Relaxed structures from a DFT study of P on Al's site in ScAl7N8 (Cm)

They can include metastable forms and reference structures, such as a clean host or a free molecule. Learned potentials proposed many of the starting structures, and made any amorphous part.

A periodic cell (Al55N64PSc8, charge -2), relaxed in r2SCAN:
128
Lattice="-10.0372 -6.3218 -0.0035 10.0372 -6.3218 0.0035 0.0141 -6.3218 10.9645" pbc="T T T"
N -2.905 -9.48 0.003
Al 0.041 -9.496 0.022
N -2.339 -6.315 0.05
Sc -0.129 -6.314 0.012
N 2.055 -6.305 0.001
Al 5.031 -6.297 0.027
N 7.004 -6.319 0.013
Sc -5.037 -3.251 0.033
N -2.927 -3.18 0.02
Al 0.044 -3.132 0.029
N 1.978 -3.117 0
Al -2.485 -11.042 0.942
Al -2.34 -7.925 0.939
Al 2.554 -7.887 0.925
Al 7.548 -7.925 0.947
Al -7.57 -7.825 0.924
Al 2.552 -4.734 0.919
N -0.605 -10.968 1.006
Al 2.485 -11.029 0.98
N -0.47 -8.063 1.04
N 4.449 -7.786 0.97
N -5.722 -7.674 0.954
N 4.448 -4.77 0.953
Al -2.366 -4.721 0.962
N -0.475 -4.565 1.04
N -0.598 -1.653 0.997
N -5.813 -4.505 1.247
Al -5 -11.051 2.711
N -3.088 -7.873 2.721
Al 5.035 -7.885 2.737
Al -5 -7.804 2.694
Al 0.008 -14.228 2.756
N -3.089 -11.067 2.756
Al -0.016 -11.035 2.77
N 1.857 -11.038 2.813
Al 5.05 -11.03 2.794
N -8.122 -7.894 2.755
Al 0.084 -7.934 2.769
N 1.985 -7.917 2.774
N 6.954 -7.886 2.763
N -3.063 -4.749 2.762
Al 0.079 -4.701 2.768
N 1.981 -4.712 2.768
N 4.416 -6.295 3.543
Al 2.498 -12.616 3.638
Al -7.446 -9.455 3.638
Al -2.535 -9.465 3.635
N -0.656 -9.466 3.569
N -5.534 -9.429 3.62
N -5.651 -6.296 3.568
Al -2.425 -6.317 3.637
Al 2.538 -6.315 3.639
N -0.624 -3.148 3.565
Al -2.463 -12.639 3.658
N -0.554 -12.641 3.674
Al 2.618 -9.491 3.657
Al 7.526 -9.478 3.651
N -0.498 -6.319 3.659
N 4.528 -9.436 3.752
N -2.955 -12.646 5.484
Al 0.033 -12.637 5.508
N 1.988 -12.639 5.502
N -7.953 -9.477 5.463
Al -4.995 -9.477 5.486
N -3.05 -9.488 5.496
Sc 0.013 -9.483 5.477
N 2.082 -9.478 5.49
N 7.025 -9.483 5.512
Sc -5.012 -6.328 5.482
N -2.943 -6.33 5.469
Al 0.04 -6.331 5.507
N 2 -6.327 5.5
Sc 5.011 -6.341 5.492
Sc 0.009 -3.165 5.481
Al 5.073 -9.47 5.553
Al -2.447 -14.207 6.426
Al 2.565 -14.235 6.423
N -0.563 -14.135 6.45
Al -2.478 -11.084 6.438
Al 7.57 -11.083 6.425
Al -7.48 -11.045 6.416
N -5.598 -10.965 6.448
Al 2.572 -11.044 6.425
Al -2.479 -7.899 6.424
Al 2.576 -7.922 6.448
N -0.592 -11.145 6.458
N 4.453 -10.98 6.471
N -5.593 -8.001 6.468
N 4.457 -8.003 6.511
N -0.6 -7.815 6.457
N -0.589 -4.845 6.453
N -3.037 -14.233 8.221
Al 0.07 -14.214 8.209
N 1.967 -14.22 8.223
N -8.146 -11.056 8.199
Al -5.014 -11.06 8.232
Al 0.063 -11.078 8.21
N 1.958 -11.069 8.224
Al 5.043 -11.066 8.237
N 6.958 -11.051 8.237
Al -5.002 -7.95 8.245
N -3.085 -7.939 8.24
Al -0.004 -7.9 8.22
N 1.883 -7.904 8.227
Al 0.003 -4.753 8.213
Al -4.961 -14.26 8.298
N -3.092 -11.088 8.259
N -0.523 -12.647 8.948
N -5.74 -12.67 8.976
N -5.661 -9.512 9.021
N 4.371 -9.524 9.005
N -0.647 -6.324 9
Al -2.426 -15.793 9.14
N -0.519 -15.804 9.128
Al 2.505 -15.815 9.122
N 4.497 -12.659 9.136
Al 7.508 -12.652 9.119
Al -7.585 -12.629 9.112
N -0.53 -9.495 9.141
Al 2.506 -9.477 9.115
Al -2.404 -12.665 9.154
Al 2.565 -12.644 9.154
Al -2.448 -9.514 9.162
P -4.877 -13.042 10.604
N 1.957 -15.788 10.944
Sc -4.979 -15.66 10.91
N -8.052 -12.591 10.946
Sc 9.969 -12.625 10.96

A periodic cell (Al55N64PSc8, charge -4), relaxed in r2SCAN:
128
Lattice="-10.0372 -6.3218 -0.0035 10.0372 -6.3218 0.0035 0.0141 -6.3218 10.9645" pbc="T T T"
N -2.937 -9.471 0.018
Al 0.065 -9.512 0.036
N 2.003 -9.515 0.011
Sc -5.044 -9.392 0.008
N 2.029 -6.336 0.01
Al 5.031 -6.339 0.04
N 6.999 -6.325 0.018
Sc 9.952 -6.345 0.003
N -2.961 -3.178 -0.001
Al 0.04 -3.152 0.033
N 1.952 -3.188 0.001
N -8.133 -6.395 0.05
N -2.451 -6.339 0.064
Al 2.525 -11.164 0.913
Al 2.561 -7.902 0.933
Al 7.526 -7.941 0.949
Al 2.558 -4.763 0.937
Al -2.396 -4.733 0.942
Al -2.489 -11.04 0.952
N -0.605 -10.979 1.002
N -0.485 -8.072 1.04
Al -7.531 -7.918 0.973
Al -2.386 -7.926 0.963
N 4.453 -7.857 0.976
N -5.658 -4.919 1.043
N 4.452 -4.851 0.994
N -0.504 -4.592 1.04
N -0.633 -1.693 1.012
N -5.767 -8.085 1.192
Al -4.957 -4.839 2.707
Al -4.999 -11.086 2.775
N -3.078 -11.074 2.769
Al 0.02 -11.064 2.752
N 1.919 -11.071 2.761
N -8.163 -7.926 2.808
Al -4.977 -7.912 2.754
N -3.046 -7.887 2.77
Al 0.102 -7.94 2.767
N 2.001 -7.928 2.783
Al 5.038 -7.907 2.757
N 6.954 -7.907 2.773
N -3.046 -4.779 2.755
Al 0.095 -4.716 2.765
N 1.996 -4.731 2.786
Al -0.005 -1.6 2.763
Al 2.507 -12.662 3.639
N 4.517 -9.568 3.602
Al -2.486 -9.48 3.64
N -0.604 -9.491 3.559
Al 7.544 -9.505 3.637
N -5.645 -6.35 3.564
Al -2.381 -6.33 3.649
N 4.452 -6.342 3.624
N -0.621 -3.176 3.565
Al -2.498 -12.649 3.688
N -0.571 -12.646 3.677
Al -7.416 -9.465 3.668
N -5.505 -9.482 3.701
Al 2.605 -9.523 3.656
N -0.461 -6.329 3.675
Al 2.582 -6.329 3.676
Al 5.097 -9.591 5.412
Sc -4.956 -6.301 5.448
N -2.989 -12.637 5.512
Al 0.023 -12.641 5.508
N 1.966 -12.637 5.496
Sc -10.017 -9.48 5.485
N -7.966 -9.462 5.489
Sc 0.014 -9.473 5.49
N 2.068 -9.497 5.476
N 7.042 -9.516 5.486
Al -4.926 -9.389 5.478
N -2.973 -9.438 5.492
N -2.886 -6.312 5.475
Al 0.102 -6.312 5.532
N 2.05 -6.312 5.528
Sc -5.107 -12.62 5.721
N 4.464 -8.204 6.306
Al -2.483 -14.208 6.428
Al 2.572 -14.219 6.424
Al -2.473 -11.064 6.429
Al 2.563 -11.054 6.423
Al 7.611 -11.076 6.439
N -5.567 -10.755 6.403
N -5.582 -7.904 6.433
Al -2.416 -7.867 6.432
N -0.597 -14.134 6.454
N -0.583 -11.146 6.45
Al -7.408 -11.015 6.479
N 4.448 -11.018 6.463
Al 2.621 -7.928 6.474
N -0.545 -7.791 6.479
N -0.555 -4.832 6.478
N -5.75 -12.672 8.012
Al 5.039 -7.984 8.082
N -3.081 -14.243 8.237
Al 0.033 -14.192 8.217
N 1.933 -14.19 8.224
Al 5.057 -14.153 8.2
Al -9.984 -11.069 8.242
Al 0.031 -11.073 8.218
N 1.941 -11.069 8.227
N -8.121 -11.029 8.244
Al -5.01 -10.98 8.229
N -3.052 -11.009 8.215
Al 5.039 -11.02 8.235
N 6.959 -11.03 8.24
N -3.068 -7.884 8.224
Al 0.056 -7.868 8.246
N 1.923 -7.903 8.256
N -5.663 -9.325 8.935
N -0.606 -12.632 8.953
N 4.375 -9.469 9.002
N -0.647 -6.306 9.004
Al 2.53 -15.791 9.113
Al -7.294 -12.593 9.135
N 4.492 -12.597 9.15
Al 7.525 -12.626 9.124
Al -2.443 -9.478 9.14
N -0.528 -9.47 9.146
Al 2.504 -9.467 9.128
Al -2.438 -15.779 9.16
N -0.522 -15.79 9.152
Al -2.548 -12.616 9.172
Al 2.556 -12.634 9.16
P -5.338 -12.113 10.391
Sc -5.054 -9.63 10.858
Sc -0.166 -12.65 10.96

A periodic cell (Al55N64PSc8, charge -4), relaxed in r2SCAN:
128
Lattice="-10.0372 -6.3218 -0.0035 10.0372 -6.3218 0.0035 0.0141 -6.3218 10.9645" pbc="T T T"
N -2.929 -9.451 0.015
Al 0.056 -9.501 0.04
N 1.971 -9.496 0.002
N -8.08 -6.322 0.018
Sc -0.186 -6.322 0.003
N 2.038 -6.321 0.02
Al 5.039 -6.321 0.037
N 7.009 -6.321 0.021
Sc 9.978 -6.321 0.009
N -2.929 -3.192 0.015
Al 0.055 -3.142 0.04
N 1.971 -3.147 0.003
N -2.443 -6.322 0.116
Al -2.498 -11.027 0.943
Al 2.582 -7.905 0.924
Al 7.54 -7.937 0.946
Al 2.582 -4.738 0.924
Al 2.531 -11.103 0.974
N -0.611 -10.971 1.007
Al -7.507 -7.862 0.971
Al -2.375 -7.919 0.987
N 4.477 -7.848 0.953
N 4.477 -4.794 0.953
Al -2.375 -4.724 0.986
N -0.61 -1.671 1.007
N -0.482 -8.065 1.05
N -0.482 -4.578 1.05
N -5.75 -7.997 1.226
N -5.75 -4.645 1.225
Al -4.994 -11.052 2.738
Al 5.043 -7.912 2.741
Al 0.005 -14.233 2.765
N -3.075 -11.062 2.764
Al 0.005 -11.053 2.765
N 1.884 -11.063 2.808
N -8.154 -7.902 2.804
Al -4.963 -7.87 2.784
N -3.038 -7.878 2.791
Al 0.112 -7.936 2.771
N 2.013 -7.924 2.782
N 6.963 -7.902 2.768
Al -4.962 -4.772 2.783
N -3.038 -4.766 2.791
Al 0.111 -4.707 2.771
N 2.013 -4.718 2.782
Al -2.489 -9.472 3.647
N -0.611 -9.478 3.57
N -5.63 -6.321 3.618
N 4.458 -6.321 3.583
N -0.611 -3.164 3.57
Al -2.489 -12.643 3.672
N -0.571 -12.643 3.679
Al 2.52 -12.643 3.653
N -5.503 -9.463 3.695
Al 2.627 -9.516 3.662
N 4.535 -9.501 3.699
Al 7.549 -9.493 3.65
Al -7.411 -9.448 3.659
Al -2.378 -6.322 3.669
N -0.452 -6.321 3.683
Al 2.584 -6.321 3.662
N -2.973 -12.643 5.498
Al 0.042 -12.644 5.503
N 1.982 -12.644 5.511
Al 5.107 -9.559 5.474
Sc -10.016 -9.485 5.488
N -7.964 -9.463 5.485
N -2.981 -9.451 5.498
Sc 0.021 -9.48 5.492
N 2.073 -9.502 5.488
N 7.056 -9.514 5.501
Al -4.931 -9.407 5.47
Sc -4.955 -6.322 5.5
N -2.884 -6.322 5.497
Al 0.098 -6.322 5.536
N 2.054 -6.322 5.528
Sc -5.071 -12.644 5.626
Al -2.449 -14.214 6.42
Al 2.57 -14.228 6.436
N -0.568 -14.133 6.45
N -0.568 -11.154 6.449
Al -2.448 -11.073 6.42
Al 2.57 -11.059 6.436
N -5.576 -10.813 6.354
N 4.461 -8.153 6.357
Al -2.423 -7.883 6.448
Al 7.614 -11.082 6.451
Al -7.427 -11.017 6.457
N 4.454 -11.013 6.476
N -5.583 -7.953 6.473
Al 2.61 -7.948 6.46
N -0.548 -7.802 6.485
N -0.548 -4.841 6.485
N -5.719 -12.643 8.132
Al -4.958 -10.964 8.124
Al 5.078 -8.002 8.127
N -3.041 -14.281 8.194
Al 0.023 -14.192 8.227
N 1.934 -14.202 8.236
Al -9.988 -11.079 8.247
N -8.114 -11.054 8.245
Al 0.024 -11.095 8.227
N 1.934 -11.085 8.235
Al 5.044 -11.059 8.247
N -3.041 -11.006 8.195
Al -4.993 -7.907 8.244
N -3.073 -7.912 8.247
N 1.923 -7.912 8.248
N 6.964 -11.054 8.251
Al 0.049 -7.886 8.25
N -0.634 -12.643 8.968
N -5.672 -9.452 8.969
N 4.365 -9.514 8.973
N -0.638 -6.322 9.014
N -0.517 -15.804 9.149
Al 2.509 -15.801 9.125
Al -7.382 -12.644 9.123
N 4.489 -12.644 9.149
Al 7.527 -12.644 9.134
N -0.517 -9.483 9.15
Al 2.509 -9.487 9.125
Al -2.428 -15.792 9.155
Al -2.635 -12.644 9.218
Al 2.556 -12.644 9.172
Al -2.428 -9.495 9.155
P -5.125 -12.645 9.964
Sc -5.02 -15.576 10.931
Sc -5.02 -9.71 10.931

A periodic cell (Al27N32PSc4, charge -4), relaxed in r2SCAN:
64
Lattice="-5.0116 6.3218 5.4805 5.0116 6.3218 -5.4805 -5.0257 6.3218 -5.484" pbc="T T T"
Al -0.039 11.038 -8.167
N -0.654 9.443 -7.421
Al -2.515 9.451 -7.304
Al -2.456 12.639 -7.279
N -0.56 12.658 -7.284
Al -2.541 15.815 -7.313
Sc -0.01 9.384 -5.472
Al -4.986 9.465 -5.48
N -3.093 9.496 -5.494
N 2.089 9.456 -5.466
N -2.962 12.657 -5.457
N -3.121 15.799 -5.496
Sc -5.04 12.638 -5.392
Al -2.447 11.044 -4.568
N -0.572 11.166 -4.576
Al -2.45 14.262 -4.574
N -5.588 14.38 -4.565
Al -2.578 7.896 -4.523
Al 2.641 7.923 -4.531
N -5.609 10.899 -4.543
N -5.508 8.038 -4.432
N -5.577 17.285 -4.441
N -0.859 8.219 -4.233
N -3.064 11.035 -2.756
Al 0.033 11.053 -2.808
Al -5.006 14.247 -2.803
N -3.072 14.258 -2.761
Al 0.074 4.797 -2.726
Al -5.005 7.936 -2.679
N -3.14 7.887 -2.655
Al 0.032 7.864 -2.741
N 1.958 7.879 -2.723
Al -5.008 11.066 -2.746
N -3.169 4.729 -2.643
N 2.001 4.728 -2.62
N -5.733 12.67 -2.369
N -0.558 12.644 -2.105
N -0.619 6.328 -1.863
N -5.679 9.505 -1.927
Al -2.392 9.457 -1.854
Al -7.476 12.652 -1.878
Al -2.441 12.654 -1.907
N -0.532 3.132 -1.806
Al -2.437 3.163 -1.82
Al -2.51 6.313 -1.819
N -0.499 9.532 -1.805
N -2.376 12.734 -0.081
N -3.018 6.31 0.041
Al -4.977 6.351 0.022
N -2.831 9.43 -0.034
Al -0.015 9.527 0.005
Sc -4.92 9.658 -0.016
Sc -0.201 12.649 -0.05
N -8.045 12.659 -0.042
P -4.655 12.023 0.459
N -5.587 7.868 0.917
Al -2.423 7.917 0.945
Al -2.55 11.099 0.914
Al -2.447 4.705 0.951
Al -7.688 11.084 0.952
N -5.932 10.92 1.245
N -3.101 4.716 2.726
Al -4.985 7.919 2.676
N -3.11 7.931 2.72

A periodic cell (Al55N64PSc8, charge -4), relaxed in r2SCAN:
128
Lattice="-10.0372 -6.3218 -0.0035 10.0372 -6.3218 0.0035 0.0141 -6.3218 10.9645" pbc="T T T"
Al -0.042 -9.484 0.026
Al 5.023 -6.295 0.038
N 6.993 -6.344 0.017
N -2.938 -3.174 0.012
Al 0.002 -3.166 0.022
P -4.656 -6.942 0.408
Al -2.462 -11.079 0.947
Al 2.464 -11.041 0.943
Al -7.657 -7.904 0.941
Al -2.552 -7.886 0.92
Al 2.529 -7.899 0.921
Al 7.543 -7.931 0.946
Al 2.546 -4.743 0.919
N -0.58 -11.011 1.008
N -0.577 -8.049 1.042
N 4.428 -7.775 0.977
N 4.439 -4.804 0.98
Al -2.394 -4.724 0.952
N -0.604 -1.662 0.991
N -0.506 -4.587 1.055
N -5.916 -8.052 1.199
N -5.856 -4.418 1.204
Al -5.007 -11.064 2.743
Al 5.02 -7.913 2.747
Al -4.923 -7.831 2.702
Al -4.982 -4.801 2.693
N -3.083 -11.087 2.763
Al -0.004 -11.072 2.772
N 1.861 -11.079 2.795
N -8.206 -7.918 2.794
Al 0.047 -7.947 2.751
N 1.966 -7.935 2.768
N 6.945 -7.907 2.762
Al 9.999 -7.926 2.774
N -3.058 -4.781 2.76
Al 0.079 -4.715 2.77
N 1.982 -4.721 2.775
N -3.006 -7.919 2.861
Al 2.492 -12.657 3.625
Al -7.421 -9.452 3.637
N -0.615 -9.507 3.574
Al 2.62 -9.527 3.632
Al 7.503 -9.51 3.645
N -5.668 -6.322 3.557
Al 2.541 -6.332 3.645
N 4.423 -6.327 3.584
N -0.655 -3.176 3.567
Al -2.499 -12.657 3.674
N -0.591 -12.657 3.681
N -5.511 -9.456 3.665
Al -2.49 -9.5 3.664
N 4.531 -9.5 3.71
Al -2.398 -6.341 3.663
N -0.474 -6.325 3.68
N -2.988 -12.653 5.5
Al 0.021 -12.65 5.502
N 1.969 -12.646 5.496
N -7.965 -9.472 5.465
N -3.01 -9.485 5.515
Sc 0.023 -9.482 5.484
N 2.081 -9.496 5.474
Al 5.071 -9.522 5.505
N 7.021 -9.507 5.506
Al -4.957 -9.435 5.462
Sc -4.999 -6.315 5.453
N -2.929 -6.324 5.487
Al 0.068 -6.329 5.521
N 2.025 -6.33 5.515
Sc 0.01 -3.174 5.474
Sc -5.08 -12.653 5.574
Al -2.478 -14.224 6.428
Al 2.57 -14.234 6.411
N -0.591 -14.147 6.437
N -0.589 -11.154 6.445
Al -2.477 -11.082 6.431
Al 2.567 -11.057 6.418
Al 7.577 -11.089 6.432
Al -7.452 -11.031 6.436
N -5.589 -10.863 6.381
N 4.46 -8.095 6.448
Al -2.463 -7.892 6.429
N 4.443 -11.002 6.476
N -5.586 -7.964 6.453
Al 2.595 -7.943 6.456
N -0.585 -7.809 6.467
N -0.583 -4.847 6.459
Al -4.994 -14.219 8.25
N -3.061 -14.244 8.229
Al 0.06 -14.218 8.192
N 1.958 -14.211 8.208
Al 0.056 -11.079 8.203
N 1.954 -11.067 8.219
N 6.948 -11.058 8.229
N -8.156 -11.044 8.207
Al -5.018 -11.025 8.16
N -3.086 -11.049 8.225
Al 5.032 -11.038 8.245
Al -5.012 -7.919 8.23
N -3.093 -7.925 8.239
Al 0.012 -7.897 8.229
N 1.886 -7.923 8.228
Al 0.014 -4.754 8.22
N -5.735 -12.609 8.57
N -0.537 -12.652 8.911
N -5.678 -9.478 8.994
N 4.381 -9.487 9.032
N -0.658 -6.324 9.002
Al -2.428 -15.809 9.134
N -0.527 -15.801 9.107
Al 2.483 -15.81 9.119
Al -7.454 -12.633 9.076
Al -2.441 -12.641 9.096
N 4.485 -12.64 9.145
Al 7.502 -12.647 9.126
Al -2.459 -9.507 9.148
N -0.55 -9.495 9.131
Al 2.511 -9.476 9.132
Al 2.547 -12.642 9.156
N -2.814 -15.893 10.939
N 1.898 -15.782 10.935
N -8.007 -12.634 10.924
N -2.353 -12.568 10.912
Sc 10.017 -12.646 10.942
N 1.912 -9.496 10.944
Sc -4.92 -15.676 10.956
Sc -0.183 -12.655 10.962
N 2.035 -12.639 10.963
Sc -5.035 -9.524 10.961

A periodic cell (Al55N64PSc8, charge -3, atomic moments summing to 0.6 μB), relaxed in r2SCAN:
128
Lattice="-10.0372 -6.3218 -0.0035 10.0372 -6.3218 0.0035 0.0141 -6.3218 10.9645" pbc="T T T"
Al -0.009 -9.489 0.021
N 2.027 -6.317 0
Al 5.03 -6.301 0.035
N 6.998 -6.34 0.015
Sc -5.04 -3.2 0.006
N -2.928 -3.172 0.007
Al 0.022 -3.156 0.025
P -4.707 -6.928 0.361
Al -2.457 -11.077 0.942
Al -2.489 -7.902 0.878
Al 2.537 -7.897 0.921
Al 7.553 -7.93 0.944
Al -2.386 -4.72 0.945
Al 2.544 -4.75 0.925
N -0.577 -11.002 1.004
Al 2.481 -11.037 0.963
N -0.558 -8.05 1.027
Al -7.63 -7.899 0.967
N 4.432 -7.777 0.977
N 4.437 -4.805 0.979
N -0.498 -4.583 1.048
N -0.594 -1.661 0.996
N -5.85 -8 1.191
N -5.83 -4.442 1.21
Al 0.055 -7.944 2.744
Al 5.029 -7.909 2.74
Al -4.985 -4.768 2.729
Al 5.033 -4.751 2.738
N -3.085 -11.085 2.755
Al -0.002 -11.061 2.769
N 1.867 -11.067 2.808
N -8.18 -7.922 2.805
Al -4.98 -7.874 2.794
N -3.064 -7.908 2.781
N 1.967 -7.932 2.767
N 6.951 -7.903 2.76
Al 10.013 -7.925 2.776
N -3.062 -4.774 2.752
Al 0.071 -4.718 2.769
N 1.973 -4.727 2.779
Al 2.49 -12.646 3.642
Al -2.507 -9.489 3.638
N -0.634 -9.491 3.561
Al 2.62 -9.513 3.643
Al 7.509 -9.504 3.645
N -5.662 -6.317 3.571
Al -2.418 -6.339 3.642
Al 2.537 -6.334 3.643
N 4.417 -6.327 3.563
N -0.647 -3.174 3.568
Al -2.478 -12.653 3.664
N -0.572 -12.652 3.678
Al -7.445 -9.474 3.66
N -5.532 -9.482 3.689
N 4.531 -9.48 3.727
N -0.493 -6.332 3.667
N -2.963 -12.65 5.49
Al 0.031 -12.646 5.505
N 1.982 -12.644 5.508
Sc 5.033 -12.635 5.482
N -7.964 -9.483 5.483
Al -4.968 -9.467 5.499
N -3.021 -9.483 5.497
Sc 0.023 -9.477 5.471
N 2.085 -9.486 5.481
Al 5.071 -9.494 5.527
N 7.022 -9.498 5.508
N -2.934 -6.33 5.473
Al 0.057 -6.334 5.512
N 2.014 -6.33 5.509
Sc 4.994 -6.333 5.525
Sc 0.007 -3.175 5.48
Al -2.461 -14.219 6.427
Al 2.571 -14.239 6.422
N -0.577 -14.143 6.441
Al -2.463 -11.076 6.421
N -0.577 -11.145 6.443
Al 7.581 -11.09 6.426
Al -7.46 -11.045 6.439
Al 2.57 -11.048 6.425
N -5.588 -10.923 6.423
Al -2.461 -7.894 6.426
N 4.448 -10.983 6.48
N -5.584 -7.98 6.462
N 4.461 -8.042 6.473
Al 2.588 -7.931 6.452
N -0.581 -7.813 6.467
N -0.579 -4.852 6.461
N -3.045 -14.241 8.229
Al 0.073 -14.219 8.197
N 1.969 -14.218 8.218
N -8.129 -11.066 8.221
Al 0.071 -11.071 8.201
N 1.968 -11.062 8.227
N 6.957 -11.06 8.226
Al -4.994 -11.045 8.202
N -3.064 -11.047 8.22
Al 5.043 -11.041 8.245
Al -5.001 -7.926 8.238
N -3.084 -7.925 8.235
Al 0.028 -7.892 8.229
N 1.913 -7.903 8.237
Al 0.03 -4.764 8.221
Al -4.971 -14.215 8.261
N -5.65 -12.619 8.807
N -0.519 -12.647 8.912
N -5.66 -9.486 9.002
N 4.396 -9.485 9.029
N -0.645 -6.326 9.007
Al -2.417 -15.812 9.124
N -0.513 -15.807 9.109
Al 2.503 -15.816 9.123
Al -7.437 -12.635 9.124
Al -2.412 -12.636 9.083
N 4.493 -12.641 9.143
Al 7.514 -12.65 9.124
Al -2.441 -9.501 9.146
N -0.528 -9.49 9.134
Al 2.523 -9.471 9.132
Al 2.557 -12.643 9.158
N -2.831 -15.883 10.936
N 1.921 -15.789 10.941
Sc -4.93 -15.709 10.945
N -2.359 -12.577 10.91
Sc 10.026 -12.644 10.949
N -7.996 -12.637 10.96
Sc -0.159 -12.646 10.956
N 1.947 -9.482 10.959

A periodic cell (Al55N64PSc8, charge -3, atomic moments summing to 0.6 μB), relaxed in r2SCAN:
128
Lattice="-10.0372 -6.3218 -0.0035 10.0372 -6.3218 0.0035 0.0141 -6.3218 10.9645" pbc="T T T"
N -2.892 -9.519 0
Al 0.004 -9.484 0.039
Sc -0.188 -6.317 0
N 2.019 -6.318 0.006
Al 5.022 -6.305 0.043
N 6.989 -6.326 0.024
Sc -5.039 -3.209 -0.001
N -2.937 -3.162 0.015
Al 0.013 -3.155 0.025
P -4.733 -6.921 0.509
Al 2.516 -11.081 0.936
Al -2.497 -7.873 0.941
Al 2.526 -7.888 0.93
Al 7.549 -7.917 0.95
Al 2.537 -4.75 0.93
Al -2.474 -11.052 0.954
N -0.59 -10.989 1.006
N -0.553 -8.043 1.04
Al -7.663 -7.913 0.962
N 4.425 -7.803 0.985
N 4.433 -4.806 0.983
Al -2.383 -4.71 0.961
N -0.598 -1.656 0.997
N -5.729 -4.67 1.073
N -0.499 -4.576 1.057
N -5.899 -8.033 1.239
Al -5.003 -11.062 2.747
Al 5.031 -7.905 2.75
Al -4.972 -4.817 2.7
N -3.084 -11.08 2.769
Al 0.016 -11.062 2.763
N 1.9 -11.07 2.773
N -8.196 -7.918 2.806
N -3.01 -7.918 2.845
Al 0.055 -7.938 2.762
N 1.967 -7.926 2.774
N 6.95 -7.899 2.766
Al 10.005 -7.92 2.781
Al -4.933 -7.845 2.779
N -3.053 -4.773 2.764
Al 0.077 -4.708 2.778
N 1.98 -4.718 2.782
Al 2.495 -12.654 3.642
N -0.604 -9.502 3.575
Al 2.606 -9.513 3.646
N -5.665 -6.32 3.589
N 4.421 -6.326 3.572
N -0.65 -3.168 3.574
Al -2.483 -12.647 3.674
N -0.572 -12.644 3.682
Al -7.429 -9.458 3.658
N -5.516 -9.468 3.689
Al -2.483 -9.501 3.668
N 4.52 -9.513 3.671
Al 7.51 -9.502 3.653
Al -2.398 -6.332 3.669
N -0.477 -6.321 3.683
Al 2.538 -6.326 3.652
Sc -5.06 -12.645 5.547
N -2.975 -12.646 5.5
Al 0.023 -12.646 5.512
N 1.971 -12.644 5.507
N -7.965 -9.474 5.482
N -3.009 -9.48 5.518
Sc 0.018 -9.478 5.492
N 2.081 -9.493 5.477
Al 5.063 -9.514 5.494
N 7.013 -9.499 5.508
Al -4.959 -9.448 5.492
Sc -4.997 -6.314 5.484
N -2.927 -6.319 5.492
Al 0.063 -6.322 5.528
N 2.02 -6.324 5.518
Sc 0.009 -3.168 5.484
Al -2.476 -14.218 6.434
Al 2.569 -14.234 6.426
N -0.589 -14.144 6.45
Al -2.47 -11.077 6.437
Al 2.565 -11.054 6.425
Al 7.578 -11.08 6.441
Al -7.456 -11.032 6.445
N -5.589 -10.889 6.41
N 4.456 -8.07 6.436
Al -2.458 -7.887 6.436
Al 2.587 -7.934 6.45
N -0.585 -11.15 6.454
N 4.442 -10.988 6.478
N -5.587 -7.971 6.47
N -0.582 -7.803 6.473
N -0.582 -4.839 6.472
Al -4.992 -14.216 8.231
N -3.063 -14.237 8.238
Al 0.061 -14.216 8.206
N 1.96 -14.215 8.226
N -8.142 -11.05 8.225
Al 0.057 -11.076 8.21
N 1.955 -11.068 8.226
Al -5.004 -11.038 8.184
N -3.075 -11.044 8.234
Al 5.035 -11.035 8.245
N 6.95 -11.046 8.244
Al -5.002 -7.916 8.242
N -3.087 -7.917 8.245
Al 0.018 -7.889 8.234
N 1.897 -7.914 8.229
Al 0.02 -4.752 8.232
N -5.69 -12.616 8.691
N -0.539 -12.649 8.926
N -5.656 -9.479 9.009
N 4.377 -9.478 9.02
N -0.652 -6.32 9.012
N -0.522 -15.798 9.134
Al 2.504 -15.812 9.126
Al -7.445 -12.64 9.095
Al -2.44 -12.635 9.105
Al 7.507 -12.641 9.132
N -0.538 -9.489 9.138
Al 2.505 -9.474 9.126
Al -2.432 -15.794 9.151
Al 2.549 -12.642 9.162
N 4.486 -12.637 9.152
Al -2.449 -9.497 9.152
Sc -4.982 -15.695 10.942
N -8.009 -12.655 10.937
N -2.383 -12.568 10.933
N 1.952 -15.802 10.962
Sc 10.012 -12.635 10.951
N 1.932 -9.494 10.952

A periodic cell (Al27N32PSc4, charge -3, atomic moments summing to 0.6 μB), relaxed in r2SCAN:
64
Lattice="-5.0116 6.3218 5.4805 5.0116 6.3218 -5.4805 -5.0257 6.3218 -5.484" pbc="T T T"
Al 0.04 11.042 -8.142
N -0.643 9.469 -7.405
Al -2.511 9.479 -7.315
Al -2.461 12.645 -7.261
N -0.543 12.621 -7.264
N 2.503 6.322 -5.46
N -3.037 6.362 -5.486
Al -4.958 9.426 -5.484
N 2.071 9.439 -5.452
N -3.044 9.491 -5.486
N -2.991 15.842 -5.457
Al -4.923 15.896 -5.464
Sc -0.022 9.34 -5.428
N -2.973 12.651 -5.438
Sc -5.072 12.631 -5.218
N -5.596 14.485 -4.596
Al -2.516 7.899 -4.485
Al 2.618 7.897 -4.506
N -5.521 7.988 -4.462
N -5.609 10.808 -4.54
Al -2.44 11.057 -4.543
N -0.56 11.145 -4.545
Al -2.439 14.232 -4.539
N -5.51 17.298 -4.411
N -0.764 8.087 -4.182
Al 0.031 11.079 -2.778
Al -5 14.315 -2.842
N -3.068 4.741 -2.65
N 1.951 4.766 -2.704
Al -4.979 7.866 -2.71
N 1.94 7.873 -2.692
Al -5.007 10.992 -2.722
N -3.058 11.027 -2.744
N -5.74 12.68 -2.687
N -3.081 14.256 -2.729
Al 0.044 4.804 -2.635
N -3.104 7.898 -2.627
Al 0.025 7.913 -2.61
N -0.602 12.663 -2.062
N -5.674 9.389 -1.985
Al -7.418 12.647 -1.873
Al -2.434 3.149 -1.788
N -0.527 3.147 -1.827
Al -2.462 6.332 -1.77
N -0.58 6.336 -1.76
Al -7.518 9.478 -1.842
Al -2.413 9.495 -1.798
N -0.503 9.57 -1.75
Al -2.488 12.635 -1.846
P -5.226 12.092 -0.337
Sc -5.021 9.618 -0.065
Al -4.963 6.331 0.046
N -2.942 9.514 0.025
Sc -0.156 12.636 -0.05
N -3.002 6.32 0.073
N -5.584 7.856 0.94
Al -2.437 4.685 0.981
Al -2.431 7.954 0.966
Al -7.538 11.144 0.973
Al -2.382 11.059 0.964
N -5.678 11.189 1.16
Al -4.976 7.913 2.693
N -3.1 7.938 2.75
N -3.098 4.716 2.765
